Relaxed crystal structures

RuBe4 (Cmcm), relaxed in r2SCAN:
{"group": "Cmcm", "cell": {"a": 3.612, "b": 10.962, "c": 4.589}, "sites": [["Ru", "4c", 0, 0.4028, 0.25], ["Be", "4a", 0, 0, 0], ["Be", "4c", 0, 0.6168, 0.25], ["Be", "8f", 0, 0.202, 0.5028]]}

RuBe4 (Cmcm), relaxed in PBEsol:
{"group": "Cmcm", "cell": {"a": 3.6, "b": 10.917, "c": 4.576}, "sites": [["Ru", "4c", 0, 0.4026, 0.25], ["Be", "4a", 0, 0, 0], ["Be", "4c", 0, 0.6168, 0.25], ["Be", "8f", 0, 0.202, 0.5029]]}

Zr4Ru (I4/m), relaxed in r2SCAN:
{"group": "I4/m", "cell": {"a": 7.909, "c": 3.314}, "sites": [["Zr", "8h", 0.2238, 0.4147, 0], ["Ru", "2a", 0, 0, 0]]}

Mo4Ru (R-3m), relaxed in r2SCAN:
{"group": "R-3m", "cell": {"a": 4.425, "c": 13.517}, "sites": [["Ru", "3a", 0, 0, 0], ["Mo", "6c", 0, 0, 0.205], ["Mo", "6c", 0, 0, 0.4052]]}

RuBe4 (I4/m), relaxed in r2SCAN:
{"group": "I4/m", "cell": {"a": 5.529, "c": 3.044}, "sites": [["Ru", "2a", 0, 0, 0], ["Be", "8h", 0.2017, 0.396, 0]]}
